Relaxed point defects in Ag2HgSiTe3Se (Cm)

Each is one defect in a periodic cell, named by the atoms that it adds and removes. Nearby atoms may have rearranged, and its site needn't be the most stable one. Unless it was free, the lattice is the bulk crystal's, which may come from another functional.

Sb in place of one Te atom (Ag12Hg6SbSe6Si6Te17, charge -1), relaxed in r2SCAN+rVV10:
48
Lattice="-8.8056 4.3507 6.0138 -4.5284 8.7014 -6.0828 -4.5284 -8.7014 -6.0828" pbc="T T T"
Hg -7.55 0.001 -8.973
Si -6.978 4.339 -8.984
Se -8.91 4.378 -7.823
Sb -9.563 0.004 -7.157
Ag -8.751 -2.385 -6.198
Ag -8.738 2.383 -6.19
Ag -13.172 1.949 -6.099
Ag -8.755 6.304 -6.09
Te -6.647 -6.759 -4.465
Te -11.041 -2.415 -4.493
Te -6.636 -1.96 -4.489
Te -15.46 2.029 -4.467
Te -6.627 1.984 -4.478
Te -11.023 2.432 -4.489
Te -11.08 6.313 -4.501
Te -15.49 6.689 -4.476
Te -6.633 6.791 -4.464
Hg -11.617 0.011 -3.201
Hg -7.198 -4.362 -3.132
Hg -2.733 0.004 -3.105
Hg -7.174 4.393 -3.124
Hg -11.565 8.702 -3.098
Si -6.913 0.008 -2.903
Si -11.373 4.366 -2.885
Si -2.443 4.378 -2.898
Si -6.919 8.714 -2.793
Se -13.309 4.37 -1.753
Se -8.837 0 -1.733
Se -4.379 4.318 -1.74
Se -8.925 8.712 -1.721
Te -13.755 -0.024 -1.386
Te -13.773 8.709 -1.371
Te -9.342 -4.368 -1.327
Te -4.901 -0.015 -1.32
Te -9.33 4.361 -1.329
Ag -8.698 -1.975 -0.052
Ag -8.663 1.972 -0.052
Ag -13.134 2.373 -0.109
Ag -13.111 6.325 -0.064
Ag -8.644 6.745 -0.052
Ag -13.108 -2.387 -0.028
Ag -4.229 2.367 -0.038
Ag -13.085 11.045 -0.013
Te -10.984 1.969 1.535
Te -6.542 2.404 1.598
Te -10.956 6.748 1.551
Si -6.859 4.352 3.202
Se -8.78 4.323 4.381

Sb in place of one Te atom (Ag12Hg6SbSe6Si6Te17, charge +1), relaxed in r2SCAN+rVV10:
48
Lattice="-8.8056 4.3507 6.0138 -4.5284 8.7014 -6.0828 -4.5284 -8.7014 -6.0828" pbc="T T T"
Hg -7.544 0.014 -9.072
Si -6.96 4.315 -8.961
Si -6.961 -4.3 -8.942
Se -8.926 4.301 -7.846
Sb -9.482 0.005 -7.195
Ag -8.727 6.248 -6.156
Ag -8.695 -2.402 -6.095
Ag -13.204 1.947 -6.103
Ag -8.708 2.43 -6.104
Te -6.625 -6.758 -4.476
Te -11.043 -2.407 -4.508
Te -15.492 2.033 -4.491
Te -11.031 2.402 -4.508
Te -11.038 6.308 -4.519
Te -15.486 6.684 -4.501
Te -6.563 -1.963 -4.447
Te -6.582 1.969 -4.45
Te -6.633 6.755 -4.443
Hg -7.33 -4.381 -3.216
Hg -11.619 -0.005 -3.184
Hg -7.307 4.368 -3.167
Hg -2.769 -0.005 -3.14
Hg -11.588 8.682 -3.127
Si -6.9 -0.002 -2.853
Si -11.36 4.371 -2.898
Si -6.953 8.715 -2.805
Se -13.32 4.371 -1.812
Se -8.841 -0.011 -1.721
Se -4.399 4.409 -1.741
Se -8.94 8.707 -1.716
Te -9.351 -4.367 -1.33
Te -13.739 -0.005 -1.348
Te -4.852 -0.004 -1.276
Te -9.358 4.358 -1.302
Te -13.751 8.704 -1.344
Ag -13.09 -2.398 -0.079
Ag -8.662 1.965 -0.055
Ag -13.085 2.421 -0.143
Ag -4.227 2.448 -0.062
Ag -13.09 6.298 -0.105
Ag -8.674 -1.986 -0.044
Ag -8.666 6.76 -0.033
Ag -13.114 11.085 -0.045
Te -10.981 1.955 1.547
Te -6.528 2.387 1.586
Te -10.98 6.761 1.569
Si -6.854 4.331 3.192
Se -8.794 4.333 4.33

Sb in place of one Te atom (Ag12Hg6SbSe6Si6Te17, atomic moments summing to 0.6 μB), relaxed in r2SCAN+rVV10:
48
Lattice="-8.8056 4.3507 6.0138 -4.5284 8.7014 -6.0828 -4.5284 -8.7014 -6.0828" pbc="T T T"
Hg -7.547 0.011 -9.059
Si -6.969 4.319 -8.976
Se -8.921 4.316 -7.843
Sb -9.517 0.007 -7.207
Ag -8.728 6.264 -6.151
Ag -8.7 -2.388 -6.111
Ag -13.189 1.949 -6.103
Ag -8.71 2.417 -6.118
Te -6.632 -6.755 -4.473
Te -11.042 -2.409 -4.498
Te -6.57 -1.97 -4.453
Te -15.478 2.034 -4.483
Te -6.583 1.975 -4.457
Te -11.031 2.406 -4.497
Te -11.04 6.311 -4.514
Te -15.477 6.682 -4.495
Te -6.635 6.757 -4.45
Hg -7.309 -4.377 -3.201
Hg -11.626 -0.003 -3.181
Hg -7.281 4.369 -3.162
Hg -2.757 -0.004 -3.117
Hg -11.585 8.684 -3.118
Si -6.903 0 -2.875
Si -11.368 4.37 -2.901
Si -2.444 4.395 -2.879
Si -6.958 8.71 -2.815
Se -13.315 4.37 -1.795
Se -8.837 -0.009 -1.731
Se -4.394 4.395 -1.74
Se -8.94 8.706 -1.714
Te -13.759 -0.01 -1.366
Te -13.767 8.706 -1.361
Te -9.355 -4.365 -1.333
Te -4.878 -0.002 -1.288
Te -9.357 4.356 -1.318
Ag -13.09 -2.385 -0.06
Ag -8.656 1.965 -0.057
Ag -13.084 2.402 -0.137
Ag -4.225 2.434 -0.058
Ag -13.084 6.312 -0.101
Ag -8.665 -1.982 -0.049
Ag -8.657 6.751 -0.036
Ag -13.103 11.07 -0.033
Te -10.975 1.962 1.549
Te -6.53 2.389 1.592
Te -10.971 6.751 1.571
Si -6.861 4.335 3.192
Se -8.788 4.334 4.352

One Te vacancy (Ag12Hg6Se6Si6Te17), relaxed in r2SCAN+rVV10:
47
Lattice="-8.8056 4.3507 6.0138 -4.5284 8.7014 -6.0828 -4.5284 -8.7014 -6.0828" pbc="T T T"
Hg -7.741 1.898 -9.593
Si -11.377 0.003 -8.904
Si -7.093 4.275 -8.832
Te -9.141 -0.013 -7.732
Se -8.972 4.519 -7.585
Te -13.909 4.163 -7.309
Ag -4.677 -6.982 -6.164
Ag -8.705 -2.312 -6.209
Ag -8.813 2.268 -6.233
Ag -13.346 1.742 -5.816
Ag -8.959 6.47 -5.812
Te -10.98 -2.401 -4.51
Te -6.6 -1.971 -4.488
Te -6.644 1.948 -4.524
Te -11.018 2.353 -4.498
Te -6.631 6.788 -4.484
Te -11.278 6.324 -4.369
Te -6.651 -6.652 -4.344
Te -15.527 2.079 -4.211
Hg -2.699 -0.137 -3.292
Hg -11.683 -0.023 -3.178
Hg -7.075 4.356 -3.133
Hg -11.64 8.761 -2.982
Hg -7.134 -4.201 -2.883
Si -6.879 0.008 -2.913
Si -11.335 4.267 -2.853
Si -2.472 4.302 -2.886
Se -13.308 4.234 -1.802
Se -8.807 -0.019 -1.735
Se -4.393 4.294 -1.676
Se -8.786 8.682 -1.666
Te -13.777 -0.14 -1.352
Te -4.802 -0.051 -1.408
Te -9.263 4.31 -1.338
Te -13.864 8.661 -1.271
Ag -8.513 -2.146 -0.333
Ag -13.099 2.289 -0.114
Ag -4.2 2.288 -0.056
Ag -13.118 6.207 -0.135
Ag -8.612 1.944 -0.028
Ag -8.639 6.681 -0.008
Ag -12.988 11.007 0.075
Te -10.978 1.708 1.502
Te -10.988 6.686 1.511
Te -6.469 2.328 1.606
Si -6.762 4.324 3.157
Se -8.714 4.127 4.277

One Te vacancy (Ag12Hg6Se6Si6Te17, charge +1, atomic moments summing to 0.5 μB), relaxed in r2SCAN+rVV10:
47
Lattice="-8.8056 4.3507 6.0138 -4.5284 8.7014 -6.0828 -4.5284 -8.7014 -6.0828" pbc="T T T"
Si -7.011 4.378 -8.879
Se -8.983 4.384 -7.804
Ag -13.337 2.124 -6.14
Ag -8.66 6.311 -6.061
Ag -8.651 -2.878 -5.766
Ag -8.692 2.846 -5.806
Te -11.088 -2.388 -4.593
Te -15.641 1.934 -4.593
Te -11.117 2.347 -4.586
Te -6.566 1.868 -4.491
Te -11.065 6.346 -4.479
Te -15.715 6.797 -4.534
Te -6.513 -1.975 -4.411
Te -6.598 -6.766 -4.332
Te -6.56 6.78 -4.305
Si -8.112 8.696 -3.664
Hg -15.073 4.362 -3.402
Hg -7.259 4.298 -3.283
Hg -7.377 -4.361 -3.187
Hg -11.509 -0.037 -3.139
Hg -2.911 0.022 -3.103
Si -11.247 4.322 -2.982
Si -2.403 4.352 -2.858
Hg -11.588 8.688 -2.898
Si -6.937 -0.032 -2.823
Se -4.388 4.416 -1.795
Se -8.888 -0.066 -1.703
Se -13.075 4.305 -1.614
Se -9.029 8.719 -1.581
Te -13.706 0.038 -1.383
Te -9.295 4.199 -1.372
Te -9.427 -4.226 -1.336
Te -13.839 8.648 -1.268
Te -4.935 0.06 -1.212
Ag -13.271 -2.416 -0.203
Ag -8.674 6.579 -0.2
Ag -13.228 11.128 -0.187
Ag -8.573 1.858 -0.002
Ag -12.977 2.286 0.041
Ag -4.108 2.572 -0.007
Ag -12.985 6.342 0.008
Ag -8.789 -1.916 0.154
Te -6.468 2.328 1.63
Te -10.854 6.711 1.623
Te -10.85 2 1.683
Si -6.843 4.345 3.108
Se -8.807 4.348 4.205
